Relaxed surfaces of Hf6C5O (C2/m)

Miller indices refer to the conventional cell with roughly a = 5.7 Å, b = 9.8 Å, c = 5.7 Å, beta = 109.5°. A slab's termination, or an adsorbate's site, needn't be the most stable one. Unless it was free, the lattice is the bulk crystal's, which may come from another functional.

A (131) slab with H added as an adsorbate (20 C, 1 H, 24 Hf and 4 O atoms), relaxed in r2SCAN with the first 24 atoms held:
49
Lattice="7.3144 0 0 -2.9291 8.786 0 0 0 22.0393" pbc="T T F"
C 2.206 0.721 6.295
C 6.573 2.19 6.309
C 3.676 3.665 6.29
C 0.737 5.142 6.301
O -2.194 6.588 6.343
C 2.194 8.052 6.296
Hf 7.289 0.056 6.408
Hf 4.386 1.469 6.399
Hf 1.48 2.924 6.392
Hf -1.441 4.332 6.409
Hf 2.887 5.838 6.397
Hf 0.048 7.347 6.412
O 4.388 1.461 8.542
C 7.308 0.006 8.582
Hf 2.143 0.711 8.629
C 1.479 2.924 8.601
Hf 3.631 3.723 8.632
C -1.454 4.382 8.588
Hf 0.728 5.125 8.595
C 2.929 5.856 8.591
C 0.008 7.332 8.589
Hf 2.225 7.986 8.645
Hf -0.663 2.224 8.651
Hf -2.179 6.585 8.666
Hf 7.31 0.008 10.871
C 2.203 0.733 10.938
Hf 4.407 1.461 10.92
C -0.723 2.205 10.944
Hf 1.504 2.862 10.899
C 3.655 3.666 10.94
Hf 5.796 4.359 10.88
Hf 2.994 5.873 10.916
Hf -0.024 7.396 10.884
O 0.75 5.124 10.999
C -2.177 6.583 10.962
C 2.197 8.034 10.96
Hf 2.235 0.758 13.129
Hf -0.731 2.247 13.116
Hf 3.675 3.616 13.124
Hf 0.697 5.094 13.118
Hf -2.106 6.549 13.118
Hf 2.126 8.08 13.117
O 0.029 0.019 13.193
C 4.396 1.458 13.245
C -1.429 4.403 13.229
C 1.456 2.93 13.256
C 2.946 5.901 13.315
C 0.011 7.329 13.252
H 2.793 5.506 14.358

A (131) slab with H added as an adsorbate (20 C, 1 H, 24 Hf and 4 O atoms), relaxed in r2SCAN with the first 24 atoms held:
49
Lattice="7.3144 0 0 -2.9291 8.786 0 0 0 22.0393" pbc="T T F"
C 2.206 0.721 6.295
C 6.573 2.19 6.309
C 3.676 3.665 6.29
C 0.737 5.142 6.301
O -2.194 6.588 6.343
C 2.194 8.052 6.296
Hf 7.289 0.056 6.408
Hf 4.386 1.469 6.399
Hf 1.48 2.924 6.392
Hf -1.441 4.332 6.409
Hf 2.887 5.838 6.397
Hf 0.048 7.347 6.412
O 4.388 1.461 8.542
C 7.308 0.006 8.582
Hf 2.143 0.711 8.629
C 1.479 2.924 8.601
Hf 3.631 3.723 8.632
C -1.454 4.382 8.588
Hf 0.728 5.125 8.595
C 2.929 5.856 8.591
C 0.008 7.332 8.589
Hf 2.225 7.986 8.645
Hf -0.663 2.224 8.651
Hf -2.179 6.585 8.666
O 0.742 5.128 10.834
Hf 0 0.002 10.875
C 2.203 0.733 10.947
Hf 4.403 1.467 10.95
Hf 1.488 2.907 10.925
C 3.657 3.666 10.936
Hf 5.837 4.38 10.903
Hf 2.948 5.86 10.93
Hf -0.011 7.348 10.911
C 2.194 8.041 10.949
C -0.723 2.207 10.955
C -2.18 6.581 10.96
Hf 2.241 0.749 13.143
Hf -0.739 2.259 13.138
Hf -2.164 6.528 13.139
Hf 2.155 8.026 13.135
O 0.014 0.002 13.198
C 4.393 1.448 13.226
C 1.463 2.921 13.248
Hf 3.662 3.666 13.159
C -1.443 4.397 13.24
C 2.932 5.868 13.247
C 0.014 7.327 13.241
Hf 0.747 5.121 13.601
H 0.732 5.125 15.446

A (131) slab with Cl added as an adsorbate (20 C, 1 Cl, 24 Hf and 4 O atoms), relaxed in r2SCAN with the first 24 atoms held:
49
Lattice="7.3144 0 0 -2.9291 8.786 0 0 0 22.0393" pbc="T T F"
C 2.206 0.721 6.295
C 6.573 2.19 6.309
C 3.676 3.665 6.29
C 0.737 5.142 6.301
O -2.194 6.588 6.343
C 2.194 8.052 6.296
Hf 7.289 0.056 6.408
Hf 4.386 1.469 6.399
Hf 1.48 2.924 6.392
Hf -1.441 4.332 6.409
Hf 2.887 5.838 6.397
Hf 0.048 7.347 6.412
O 4.388 1.461 8.542
C 7.308 0.006 8.582
Hf 2.143 0.711 8.629
C 1.479 2.924 8.601
Hf 3.631 3.723 8.632
C -1.454 4.382 8.588
Hf 0.728 5.125 8.595
C 2.929 5.856 8.591
C 0.008 7.332 8.589
Hf 2.225 7.986 8.645
Hf -0.663 2.224 8.651
Hf -2.179 6.585 8.666
Hf 0 0.002 10.874
C 2.203 0.733 10.947
Hf 4.404 1.467 10.95
Hf 1.488 2.907 10.924
C 3.658 3.666 10.936
Hf 5.837 4.38 10.902
O 0.742 5.128 10.856
Hf 2.948 5.86 10.929
Hf -0.011 7.349 10.91
C 2.194 8.041 10.949
C -0.722 2.207 10.955
C -2.18 6.581 10.96
Hf 2.242 0.75 13.145
Hf -0.736 2.26 13.138
Hf -2.163 6.528 13.139
Hf 2.153 8.025 13.135
O 0.013 0.001 13.197
C 4.394 1.448 13.223
C 1.465 2.925 13.244
Hf 3.664 3.667 13.157
C -1.439 4.398 13.234
C 2.928 5.867 13.242
C 0.014 7.325 13.237
Hf 0.749 5.121 13.654
Cl 0.732 5.127 16.022

A (131) slab with Cl added as an adsorbate (20 C, 1 Cl, 24 Hf and 4 O atoms), relaxed in r2SCAN with the first 24 atoms held:
49
Lattice="7.3144 0 0 -2.9291 8.786 0 0 0 22.0393" pbc="T T F"
C 2.206 0.721 6.295
C 6.573 2.19 6.309
C 3.676 3.665 6.29
C 0.737 5.142 6.301
O -2.194 6.588 6.343
C 2.194 8.052 6.296
Hf 7.289 0.056 6.408
Hf 4.386 1.469 6.399
Hf 1.48 2.924 6.392
Hf -1.441 4.332 6.409
Hf 2.887 5.838 6.397
Hf 0.048 7.347 6.412
O 4.388 1.461 8.542
C 7.308 0.006 8.582
Hf 2.143 0.711 8.629
C 1.479 2.924 8.601
Hf 3.631 3.723 8.632
C -1.454 4.382 8.588
Hf 0.728 5.125 8.595
C 2.929 5.856 8.591
C 0.008 7.332 8.589
Hf 2.225 7.986 8.645
Hf -0.663 2.224 8.651
Hf -2.179 6.585 8.666
Hf 7.31 0.008 10.885
C -0.733 2.209 10.949
Hf 1.506 2.852 10.921
C 3.658 3.661 10.941
Hf 5.805 4.375 10.896
Hf 3.009 5.876 10.916
Hf -0.038 7.394 10.917
C 2.199 8.053 10.927
C 2.199 0.729 10.968
Hf 4.388 1.464 10.954
O 0.742 5.109 10.98
C -2.18 6.589 10.981
O 7.223 0.055 13.046
Hf -0.748 2.246 13.132
Hf 0.758 5.119 13.133
C 0.088 7.263 13.137
Hf 2.169 8.022 13.113
C 4.376 1.441 13.245
C 1.465 2.906 13.238
Hf 3.66 3.664 13.164
C 2.945 5.864 13.237
Hf 2.242 0.726 13.285
C -1.437 4.409 13.255
Hf -2.135 6.548 13.252
Cl -1.648 8.221 15.431

A (131) slab (20 C, 24 Hf and 4 O atoms), relaxed in r2SCAN with the first 24 atoms held:
48
Lattice="7.3144 0 0 -2.9291 8.786 0 0 0 22.0393" pbc="T T F"
C 2.206 0.721 6.295
C 6.573 2.19 6.309
C 3.676 3.665 6.29
C 0.737 5.142 6.301
O -2.194 6.588 6.343
C 2.194 8.052 6.296
Hf 7.289 0.056 6.408
Hf 4.386 1.469 6.399
Hf 1.48 2.924 6.392
Hf -1.441 4.332 6.409
Hf 2.887 5.838 6.397
Hf 0.048 7.347 6.412
O 4.388 1.461 8.542
C 7.308 0.006 8.582
Hf 2.143 0.711 8.629
C 1.479 2.924 8.601
Hf 3.631 3.723 8.632
C -1.454 4.382 8.588
Hf 0.728 5.125 8.595
C 2.929 5.856 8.591
C 0.008 7.332 8.589
Hf 2.225 7.986 8.645
Hf -0.663 2.224 8.651
Hf -2.179 6.585 8.666
Hf 7.31 0.004 10.873
C 2.204 0.732 10.944
Hf 4.406 1.464 10.947
Hf 1.502 2.866 10.907
C 3.655 3.664 10.936
Hf 5.799 4.364 10.89
Hf 2.987 5.876 10.911
Hf -0.024 7.389 10.895
C 2.195 8.043 10.948
C -0.726 2.204 10.952
O 0.745 5.125 10.996
C -2.177 6.583 10.958
Hf 2.244 0.75 13.14
Hf -0.74 2.257 13.131
Hf 3.655 3.664 13.149
Hf 0.746 5.119 13.143
Hf -2.158 6.531 13.132
Hf 2.154 8.027 13.128
O 0.014 0.001 13.199
C 4.393 1.446 13.237
C 1.456 2.924 13.247
C -1.441 4.398 13.233
C 2.926 5.868 13.241
C 0.01 7.321 13.24

A (10-1) slab with H added as an adsorbate (20 C, 1 H, 24 Hf and 4 O atoms), relaxed in r2SCAN with the first 24 atoms held:
49
Lattice="6.5398 0 0 0 9.8164 0 0 0 22.0822" pbc="T T F"
C 4.891 1.649 6.312
C 1.643 1.651 6.322
C 1.629 4.908 6.319
C 1.643 8.165 6.322
C 4.891 8.167 6.312
Hf 0.003 0 6.422
Hf 3.267 0 6.409
Hf 0.03 3.232 6.419
Hf 3.239 3.225 6.431
O 4.915 4.908 6.36
Hf 0.03 6.584 6.419
Hf 3.239 6.592 6.431
C 0.002 0 8.612
O 3.266 0 8.557
C 0.001 3.271 8.612
C 3.27 3.26 8.61
Hf 1.63 4.908 8.604
C 0.001 6.545 8.612
C 3.27 6.556 8.61
Hf 1.594 1.676 8.673
Hf 4.945 1.675 8.652
Hf 4.908 4.908 8.693
Hf 1.594 8.141 8.673
Hf 4.945 8.142 8.652
Hf 6.532 0 10.889
Hf 3.316 3.237 10.906
Hf 6.498 3.241 10.915
Hf 3.316 6.58 10.906
Hf 6.498 6.576 10.915
Hf 3.264 0 10.976
C 4.901 1.633 10.975
C 1.637 1.651 10.976
O 1.64 4.908 11.016
C 4.904 4.908 10.967
C 1.637 8.165 10.976
C 4.901 8.183 10.975
Hf 1.641 1.733 13.126
Hf 4.908 1.722 13.147
Hf 1.641 8.083 13.127
Hf 4.907 8.095 13.148
O 0.019 0 13.223
Hf 1.647 4.908 13.163
Hf 4.905 4.908 13.155
C 0.019 3.263 13.278
C 3.267 3.264 13.258
C 0.019 6.552 13.279
C 3.267 6.552 13.257
C 3.302 9.815 13.343
H 2.912 0.015 14.397

A (10-1) slab with H added as an adsorbate (20 C, 1 H, 24 Hf and 4 O atoms), relaxed in r2SCAN with the first 24 atoms held:
49
Lattice="6.5398 0 0 0 9.8164 0 0 0 22.0822" pbc="T T F"
C 4.891 1.649 6.312
C 1.643 1.651 6.322
C 1.629 4.908 6.319
C 1.643 8.165 6.322
C 4.891 8.167 6.312
Hf 0.003 0 6.422
Hf 3.267 0 6.409
Hf 0.03 3.232 6.419
Hf 3.239 3.225 6.431
O 4.915 4.908 6.36
Hf 0.03 6.584 6.419
Hf 3.239 6.592 6.431
C 0.002 0 8.612
O 3.266 0 8.557
C 0.001 3.271 8.612
C 3.27 3.26 8.61
Hf 1.63 4.908 8.604
C 0.001 6.545 8.612
C 3.27 6.556 8.61
Hf 1.594 1.676 8.673
Hf 4.945 1.675 8.652
Hf 4.908 4.908 8.693
Hf 1.594 8.141 8.673
Hf 4.945 8.142 8.652
Hf 6.538 0 10.893
Hf 3.282 3.265 10.927
O 1.633 4.908 10.859
Hf 3.282 6.552 10.927
Hf 3.268 0 10.986
C 4.902 1.645 10.968
C 1.633 1.651 10.972
Hf 6.525 3.267 10.954
C 4.902 4.908 10.973
Hf 6.525 6.549 10.954
C 1.633 8.166 10.972
C 4.902 8.172 10.968
O 6.53 0 13.219
Hf 1.662 1.685 13.156
Hf 4.87 1.687 13.167
Hf 4.895 4.908 13.171
Hf 1.662 8.131 13.156
Hf 4.87 8.129 13.167
C 3.276 0 13.25
C 0.005 3.257 13.268
C 3.257 3.255 13.263
C 0.005 6.559 13.268
C 3.257 6.561 13.263
Hf 1.634 4.908 13.629
H 1.649 4.908 15.473

A (10-1) slab with Cl added as an adsorbate (20 C, 1 Cl, 24 Hf and 4 O atoms), relaxed in r2SCAN with the first 24 atoms held:
49
Lattice="6.5398 0 0 0 9.8164 0 0 0 22.0822" pbc="T T F"
C 4.891 1.649 6.312
C 1.643 1.651 6.322
C 1.629 4.908 6.319
C 1.643 8.165 6.322
C 4.891 8.167 6.312
Hf 0.003 0 6.422
Hf 3.267 0 6.409
Hf 0.03 3.232 6.419
Hf 3.239 3.225 6.431
O 4.915 4.908 6.36
Hf 0.03 6.584 6.419
Hf 3.239 6.592 6.431
C 0.002 0 8.612
O 3.266 0 8.557
C 0.001 3.271 8.612
C 3.27 3.26 8.61
Hf 1.63 4.908 8.604
C 0.001 6.545 8.612
C 3.27 6.556 8.61
Hf 1.594 1.676 8.673
Hf 4.945 1.675 8.652
Hf 4.908 4.908 8.693
Hf 1.594 8.141 8.673
Hf 4.945 8.142 8.652
Hf 6.538 0 10.893
Hf 3.282 3.265 10.925
O 1.632 4.908 10.878
Hf 3.282 6.552 10.925
Hf 3.266 0 10.986
C 4.902 1.645 10.967
C 1.632 1.651 10.972
Hf 6.525 3.267 10.953
C 4.902 4.908 10.973
Hf 6.524 6.549 10.953
C 1.632 8.166 10.972
C 4.902 8.171 10.967
C 3.274 0 13.248
O 6.525 0 13.216
Hf 1.662 1.686 13.156
Hf 4.869 1.69 13.168
Hf 4.895 4.908 13.168
Hf 1.662 8.13 13.156
Hf 4.869 8.126 13.168
C 0.007 3.26 13.264
C 3.256 3.257 13.257
C 0.007 6.557 13.264
C 3.256 6.559 13.257
Hf 1.634 4.908 13.682
Cl 1.656 4.907 16.046

A (10-1) slab with Cl added as an adsorbate (20 C, 1 Cl, 24 Hf and 4 O atoms), relaxed in r2SCAN with the first 24 atoms held:
49
Lattice="6.5398 0 0 0 9.8164 0 0 0 22.0822" pbc="T T F"
C 4.891 1.649 6.312
C 1.643 1.651 6.322
C 1.629 4.908 6.319
C 1.643 8.165 6.322
C 4.891 8.167 6.312
Hf 0.003 0 6.422
Hf 3.267 0 6.409
Hf 0.03 3.232 6.419
Hf 3.239 3.225 6.431
O 4.915 4.908 6.36
Hf 0.03 6.584 6.419
Hf 3.239 6.592 6.431
C 0.002 0 8.612
O 3.266 0 8.557
C 0.001 3.271 8.612
C 3.27 3.26 8.61
Hf 1.63 4.908 8.604
C 0.001 6.545 8.612
C 3.27 6.556 8.61
Hf 1.594 1.676 8.673
Hf 4.945 1.675 8.652
Hf 4.908 4.908 8.693
Hf 1.594 8.141 8.673
Hf 4.945 8.142 8.652
Hf 6.536 0 10.896
Hf 3.314 3.228 10.92
Hf 6.485 3.228 10.948
Hf 3.314 6.588 10.92
Hf 6.485 6.589 10.948
Hf 3.295 0 11
C 4.905 1.637 10.996
C 1.637 1.656 10.953
O 1.64 4.908 11.036
C 4.902 4.908 10.976
C 1.637 8.161 10.953
C 4.905 8.179 10.996
O 0.103 0 13.063
Hf 1.654 1.663 13.141
Hf 1.654 8.154 13.141
C 3.19 0 13.162
Hf 1.638 4.908 13.182
Hf 4.897 4.908 13.175
Hf 4.864 1.653 13.303
C 0.001 3.255 13.264
C 3.264 3.25 13.278
C 0.001 6.561 13.264
C 3.264 6.566 13.278
Hf 4.864 8.164 13.303
Cl 5.174 0 15.459

A (10-1) slab (20 C, 24 Hf and 4 O atoms), relaxed in r2SCAN with the first 24 atoms held:
48
Lattice="6.5398 0 0 0 9.8164 0 0 0 22.0822" pbc="T T F"
C 4.891 1.649 6.312
C 1.643 1.651 6.322
C 1.629 4.908 6.319
C 1.643 8.165 6.322
C 4.891 8.167 6.312
Hf 0.003 0 6.422
Hf 3.267 0 6.409
Hf 0.03 3.232 6.419
Hf 3.239 3.225 6.431
O 4.915 4.908 6.36
Hf 0.03 6.584 6.419
Hf 3.239 6.592 6.431
C 0.002 0 8.612
O 3.266 0 8.557
C 0.001 3.271 8.612
C 3.27 3.26 8.61
Hf 1.63 4.908 8.604
C 0.001 6.545 8.612
C 3.27 6.556 8.61
Hf 1.594 1.676 8.673
Hf 4.945 1.675 8.652
Hf 4.908 4.908 8.693
Hf 1.594 8.141 8.673
Hf 4.945 8.142 8.652
Hf 6.536 0 10.889
Hf 3.308 3.235 10.912
Hf 6.499 3.236 10.933
Hf 3.308 6.581 10.912
Hf 6.499 6.58 10.933
Hf 3.271 0 10.974
C 1.634 1.647 10.971
C 4.903 1.636 10.97
O 1.637 4.908 11.021
C 4.903 4.908 10.968
C 1.634 8.17 10.971
C 4.903 8.18 10.97
Hf 1.665 1.683 13.149
Hf 1.665 8.134 13.149
O 6.53 0 13.222
Hf 4.872 1.675 13.162
Hf 1.637 4.908 13.179
Hf 4.9 4.908 13.16
Hf 4.872 8.141 13.162
C 3.274 0 13.265
C 0.012 3.259 13.269
C 3.259 3.258 13.259
C 0.012 6.557 13.269
C 3.259 6.558 13.259
